Relaxed surfaces of In2V2O7 (Fd-3m)

Miller indices refer to the conventional cell with roughly a = 9.8 Å. A slab's termination, or an adsorbate's site, needn't be the most stable one. Unless it was free, the lattice is the bulk crystal's, which may come from another functional.

A (211) slab (24 In, 84 O and 24 V atoms, net moment 20 μB), relaxed in r2SCAN with the first 58 atoms held:
132
Lattice="6.9574 0 0 0 17.0421 0 0 0 28.619" pbc="T T F"
O 0.301 0.956 11.644
O 3.178 0.956 11.644
O 0.301 13.737 11.644
O 3.178 13.737 11.644
O 5.218 2.376 12.127
O 5.218 6.636 12.127
V 1.739 0 12.475
In 5.218 0 12.475
O 1.739 6.391 12.475
In 1.739 8.521 12.475
V 5.218 8.521 12.475
O 1.739 10.651 12.475
O 5.218 10.406 12.822
O 5.218 14.666 12.822
O 0.301 3.305 13.305
O 3.178 3.305 13.305
O 0.301 16.087 13.305
O 3.178 16.087 13.305
In 0 5.681 13.479
In 3.479 5.681 13.479
V 0 14.202 13.479
V 3.479 14.202 13.479
O 3.779 8.056 13.652
O 6.657 8.056 13.652
O 3.779 12.317 13.652
O 6.657 12.317 13.652
O 1.739 0.956 14.136
O 1.739 13.737 14.136
O 5.218 0.71 14.483
V 1.739 2.84 14.483
In 5.218 2.84 14.483
O 5.218 4.971 14.483
In 1.739 11.361 14.483
V 5.218 11.361 14.483
O 1.739 4.725 14.83
O 1.739 8.986 14.83
O 3.779 10.406 15.314
O 6.657 10.406 15.314
O 3.779 14.666 15.314
O 6.657 14.666 15.314
In 0 0 15.487
In 3.479 0 15.487
V 0 8.521 15.487
V 3.479 8.521 15.487
O 0.301 2.376 15.661
O 3.178 2.376 15.661
O 0.301 6.636 15.661
O 3.178 6.636 15.661
O 5.218 8.056 16.144
O 5.218 12.317 16.144
V 1.739 5.681 16.492
In 5.218 5.681 16.492
O 1.739 12.071 16.492
In 1.739 14.202 16.492
V 5.218 14.202 16.492
O 1.739 16.332 16.492
O 5.218 3.305 16.839
O 5.218 16.087 16.839
O 3.902 2.453 7.161
O 6.518 3.142 7.226
In 6.856 5.063 7.92
O 6.889 9.692 7.968
O 5.655 0.56 8.11
V 5.278 2.217 8.116
In 2.176 2.607 8.451
O 1.8 4.595 8.479
O 1.766 0.611 8.592
O 5.071 5.187 8.869
O 0.349 6.905 8.882
O 2.166 8.923 8.854
O 5.067 8.451 9.021
V 0.335 8.675 9.103
O 0.307 14.599 9.278
O 3.156 14.636 9.285
In 0.13 16.78 9.548
O 3.97 2.18 9.607
O 6.429 2.614 9.709
V 3.574 8.362 9.67
In 3.366 16.868 9.676
O 3.317 6.723 10.074
O 1.756 12.269 10.129
V 1.75 14.012 10.143
In 1.761 5.337 10.482
V 5.076 5.624 10.534
O 5.219 12.048 10.504
O 5.219 16.247 10.495
In 5.243 14.118 10.626
O 1.81 3.158 10.873
O 0.126 9.143 10.881
O 1.729 15.983 10.895
O 6.716 4.839 11.144
O 3.575 9.174 11.23
V 6.942 2.793 11.33
O 3.786 4.656 11.308
V 3.549 2.751 11.49
In 0 11.477 11.518
In 3.5 11.522 11.574
O 2.994 9.028 17.221
O 0.421 9.019 17.257
V 3.386 2.79 17.385
V 0.027 2.908 17.446
O 2.977 4.484 17.389
O 0.374 4.565 17.427
In 3.52 11.118 17.392
In 0.015 11.166 17.407
O 3.732 0.897 17.573
O 6.902 13.724 17.819
O 3.651 13.882 17.848
O 1.807 6.749 18.05
O 1.649 2.122 18.123
V 5.274 0.085 18.427
O 5.069 6.414 18.388
O 5.253 10.562 18.437
In 5.428 8.439 18.507
In 1.957 0.038 18.64
O 6.059 1.62 18.553
V 1.803 8.394 18.678
O 1.838 10.861 18.879
O 6.852 16.257 19.008
V 0.092 14.453 19.425
V 3.698 14.461 19.502
O 3.976 16.38 19.49
O 3.235 8.293 19.638
O 0.392 8.427 19.638
O 1.89 15.05 19.565
In 3.403 5.839 19.733
O 5.407 14.301 20.239
V 1.898 11.799 20.417
O 3.329 12.841 20.445
O 0.495 12.848 20.457
O 1.894 10.868 21.698
In 5.409 12.343 21.676
